Relaxed structures from a DFT study of these cases:
- methoxo(methyl)bis(methylcyclopentadienyl)hafnium adsorbed on a full inhibitor layer of acetic acid (bound by AcOH → C2H3O2* + ½ H2; 7.6 per nm²) on bare Ru(0001)
- the reaction Hf(MeCp)2Me(OMe) → C14H19HfO* + H* (by C-H scission; Hf(MeCp)2Me(OMe) = methoxo(methyl)bis(methylcyclopentadienyl)hafnium) at a full inhibitor layer of acetic acid (bound by AcOH → C2H3O2* + ½ H2; 7.6 per nm²) on bare Ru(0001)
- the reaction [C2H3O2]* + Hf(MeCp)2Me(OMe) → Me* + [C2H3O2]Hf(MeCp)2(OMe)* (Hf(MeCp)2Me(OMe) = methoxo(methyl)bis(methylcyclopentadienyl)hafnium) at a full inhibitor layer of acetic acid (bound by AcOH → C2H3O2* + ½ H2; 7.6 per nm²) on bare Ru(0001)
- the reaction Hf(MeCp)2Me(OMe) → Hf(MeCp)2(OMe)* + Me* (Hf(MeCp)2Me(OMe) = methoxo(methyl)bis(methylcyclopentadienyl)hafnium) at a full inhibitor layer of acetic acid (bound by AcOH → C2H3O2* + ½ H2; 7.6 per nm²) on bare Ru(0001)
- methoxo(methyl)bis(methylcyclopentadienyl)hafnium adsorbed on a full inhibitor layer of acetic acid (bound by AcOH → C2H3O2* + ½ H2; 7.6 per nm²), less one molecule per cell, on bare Ru(0001)
- the reaction Hf(MeCp)2Me(OMe) → C14H19HfO* + H* (by C-H scission; Hf(MeCp)2Me(OMe) = methoxo(methyl)bis(methylcyclopentadienyl)hafnium) at a full inhibitor layer of acetic acid (bound by AcOH → C2H3O2* + ½ H2; 7.6 per nm²), less one molecule per cell, on bare Ru(0001)
- the reaction [C2H3O2]* + Hf(MeCp)2Me(OMe) → Me* + [C2H3O2]Hf(MeCp)2(OMe)* (Hf(MeCp)2Me(OMe) = methoxo(methyl)bis(methylcyclopentadienyl)hafnium) at a full inhibitor layer of acetic acid (bound by AcOH → C2H3O2* + ½ H2; 7.6 per nm²), less one molecule per cell, on bare Ru(0001)
- the reaction Hf(MeCp)2Me(OMe) → Hf(MeCp)2(OMe)* + Me* (Hf(MeCp)2Me(OMe) = methoxo(methyl)bis(methylcyclopentadienyl)hafnium) at a full inhibitor layer of acetic acid (bound by AcOH → C2H3O2* + ½ H2; 7.6 per nm²), less one molecule per cell, on bare Ru(0001)

They can include metastable forms and reference structures, such as a clean host or a free molecule. Learned potentials proposed many of the starting structures, and made any amorphous part.

A slab (C36H53HfO23Ru100), relaxed in r2SCAN+rVV10 with the first 50 atoms held:
213
Lattice="13.485 0 0 -6.7425 11.6784 0 0 0 30" pbc="T T F"
Ru 0 1.557 6
Ru 2.697 1.557 6
Ru 5.394 1.557 6
Ru 8.091 1.557 6
Ru 10.788 1.557 6
Ru -1.349 3.893 6
Ru 1.348 3.893 6
Ru 4.045 3.893 6
Ru 6.742 3.893 6
Ru 9.439 3.893 6
Ru -2.697 6.229 6
Ru 0 6.229 6
Ru 2.697 6.229 6
Ru 5.394 6.229 6
Ru 8.091 6.229 6
Ru -4.046 8.564 6
Ru -1.349 8.564 6
Ru 1.348 8.564 6
Ru 4.045 8.564 6
Ru 6.742 8.564 6
Ru -5.394 10.9 6
Ru -2.697 10.9 6
Ru 0 10.9 6
Ru 2.697 10.9 6
Ru 5.394 10.9 6
Ru 1.348 0.779 8.126
Ru 4.045 0.779 8.126
Ru 6.742 0.779 8.126
Ru 9.439 0.779 8.126
Ru 12.136 0.779 8.126
Ru 0 3.114 8.126
Ru 2.697 3.114 8.126
Ru 5.394 3.114 8.126
Ru 8.091 3.114 8.126
Ru 10.788 3.114 8.126
Ru -1.349 5.45 8.126
Ru 1.348 5.45 8.126
Ru 4.045 5.45 8.126
Ru 6.742 5.45 8.126
Ru 9.439 5.45 8.126
Ru -2.697 7.786 8.126
Ru 0 7.786 8.126
Ru 2.697 7.786 8.126
Ru 5.394 7.786 8.126
Ru 8.091 7.786 8.126
Ru -4.046 10.121 8.126
Ru -1.349 10.121 8.126
Ru 1.348 10.121 8.126
Ru 4.045 10.121 8.126
Ru 6.742 10.121 8.126
Ru 0.007 1.563 10.247
Ru 4.046 8.563 10.243
Ru 6.746 8.558 10.216
Ru -5.394 10.902 10.243
Ru 5.394 10.909 10.239
Ru 2.704 1.554 10.26
Ru 5.397 1.557 10.261
Ru 8.093 1.552 10.252
Ru 10.79 1.561 10.259
Ru -1.346 3.892 10.257
Ru 1.351 3.899 10.256
Ru 4.051 3.891 10.257
Ru 6.742 3.897 10.257
Ru 9.443 3.893 10.264
Ru -2.706 6.228 10.256
Ru 0 6.229 10.254
Ru 2.692 6.226 10.257
Ru 5.388 6.223 10.257
Ru 8.088 6.221 10.27
Ru -4.042 8.554 10.253
Ru -1.353 8.564 10.26
Ru 1.351 8.567 10.252
Ru -2.696 10.899 10.26
Ru -0.005 10.896 10.259
Ru 2.695 10.904 10.258
Ru 1.352 0.737 12.288
Ru 4.07 0.787 12.314
Ru 6.772 0.75 12.292
Ru 9.488 0.793 12.312
Ru 12.146 0.774 12.28
Ru 0.037 3.109 12.293
Ru 2.675 3.115 12.291
Ru 5.398 3.087 12.297
Ru 8.098 3.118 12.273
Ru 10.824 3.135 12.307
Ru -1.37 5.443 12.28
Ru 9.402 5.446 12.325
Ru 1.34 5.481 12.304
Ru 4.036 5.456 12.288
Ru 6.694 5.468 12.337
Ru -2.709 7.789 12.305
Ru 0.021 7.775 12.285
Ru 2.731 7.813 12.285
Ru 5.436 7.805 12.263
Ru 8.057 7.806 12.286
Ru -4.077 10.129 12.294
Ru -1.375 10.091 12.308
Ru 1.334 10.135 12.298
Ru 4.057 10.102 12.283
Ru 6.732 10.072 12.256
C 6.742 8.576 14.007
H 4.123 4.683 14.139
O 12.035 0.712 14.333
O 8.157 3.232 14.293
O -1.447 5.322 14.331
O 0.134 7.628 14.344
O 1.355 0.502 14.364
O 6.936 0.581 14.351
O 9.79 0.826 14.401
O 4.209 0.943 14.413
O 5.353 2.878 14.359
O 0.248 3.059 14.367
O 2.484 3.097 14.372
O 11.041 3.316 14.413
O 9.17 5.241 14.432
O 1.29 5.703 14.399
O -2.667 7.949 14.377
O 2.892 8.022 14.379
H 5.866 8.024 14.402
H 7.646 8.1 14.442
H 6.669 9.607 14.411
O -1.516 9.883 14.372
O 4.074 9.92 14.384
O -4.268 10.244 14.384
O 1.264 10.291 14.383
O 6.526 5.589 14.555
H 3.775 6.386 14.728
C 10.928 0.751 14.936
C 1.362 3.021 14.943
C 8.64 4.206 14.929
C -1.913 4.327 14.945
C 0.703 6.68 14.942
C -2.099 8.922 14.944
C 0.737 11.29 14.941
C 4.807 1.908 14.956
C 4.192 5.407 14.982
C 3.495 8.967 14.959
C -4.854 11.204 14.953
C 5.609 5.529 15.38
H 3.56 4.968 15.751
C 11.022 0.716 16.437
C 1.373 2.893 16.442
C 8.554 4.023 16.412
C -1.814 4.419 16.442
C 0.66 6.747 16.442
C -2.106 8.952 16.447
C 0.723 11.341 16.443
C 4.902 1.966 16.456
C 3.596 8.87 16.454
C -4.96 11.164 16.452
H 8.52 7.072 16.558
H 6.356 8.623 16.565
H 5.951 2.078 16.731
H 9.104 3.115 16.664
H 7.511 3.861 16.675
H -0.762 4.41 16.72
H -2.236 5.377 16.749
O 5.852 5.608 16.662
H 4.078 7.924 16.709
H 5.012 11.642 16.73
H 7.788 0.653 16.769
H 11.399 1.681 16.775
H 2.21 2.274 16.752
H 0.438 2.46 16.792
H 4.374 2.856 16.805
H -0.375 6.647 16.764
H 1.008 7.725 16.769
H -2.682 8.121 16.849
H -1.077 8.901 16.804
H -2.533 9.897 16.784
H -4.869 10.144 16.817
H -0.301 11.186 16.784
H -5.906 11.602 16.768
H 2.591 0.083 16.877
H 10.058 0.516 16.899
H 4.488 1.075 16.925
H 11.155 3.611 16.948
H 1.5 3.883 16.889
H 1.257 5.964 16.9
H 2.6 8.85 16.892
H 4.165 9.697 16.869
H 1.366 10.576 16.87
H 8.939 4.871 16.967
C 8.061 7.498 17.443
C 6.897 8.315 17.446
H 3.192 5.931 17.689
H 9.979 5.799 18.585
C 3.693 5.939 18.643
Hf 6.215 6.177 18.569
C 8.495 7.34 18.776
C 6.601 8.651 18.777
H 4.158 3.783 18.986
H 9.05 3.611 19.114
O 7.316 4.712 19.142
H 3.75 8.099 19.145
H 5.786 9.272 19.114
C 4.21 4.809 19.322
C -3.776 6.618 19.25
H -2.922 7.301 19.291
H 7.56 2.69 19.38
C 4.01 7.084 19.395
C 8.067 3.638 19.598
C 7.563 8.014 19.608
H 9.562 6.207 20.25
C 4.821 5.248 20.521
C 4.727 6.657 20.55
H 8.224 3.701 20.681
H 7.621 8.08 20.686
H 5.728 3.416 21.155
H 5.1 7.297 21.337
C 5.43 4.379 21.568
H 6.308 4.843 22.019
H 4.709 4.189 22.368
